Relaxed crystal structures

Sc3CrC3 (Cmcm), relaxed in r2SCAN:
{"group": "Cmcm", "cell": {"a": 8.172, "b": 9.719, "c": 4.714}, "sites": [["Sc", "4c", 0, 0.1101, 0.25], ["Sc", "8g", 0.2187, 0.3816, 0.25], ["Cr", "4c", 0, 0.6918, 0.25], ["C", "4c", 0, 0.8775, 0.25], ["C", "8g", 0.207, 0.622, 0.25]]}

Sc4CO3 (I4/mmm), relaxed in r2SCAN:
{"group": "I4/mmm", "cell": {"a": 4.495, "c": 9.018}, "sites": [["C", "2a", 0, 0, 0], ["O", "2b", 0, 0, 0.5], ["O", "4d", 0, 0.5, 0.25], ["Sc", "4c", 0, 0.5, 0], ["Sc", "4e", 0, 0, 0.2439]]}

Sc3CO2 (C2/c), relaxed in PBEsol:
{"group": "C2/c", "cell": {"a": 5.504, "b": 9.506, "c": 5.501, "beta": 109.63}, "sites": [["C", "4e", 0, 0.0844, 0.25], ["O", "4e", 0, 0.417, 0.25], ["O", "4e", 0, 0.7497, 0.25], ["Sc", "4d", 0.25, 0.25, 0.5], ["Sc", "8f", 0.2433, 0.0808, 0.0015]]}

Sc3CO2 (Cmcm), relaxed in r2SCAN:
{"group": "Cmcm", "cell": {"a": 9.508, "b": 5.478, "c": 5.489}, "sites": [["C", "4c", 0, 0.3321, 0.25], ["O", "8g", 0.1659, 0.832, 0.25], ["Sc", "4a", 0, 0, 0], ["Sc", "8e", 0.34, 0, 0]]}
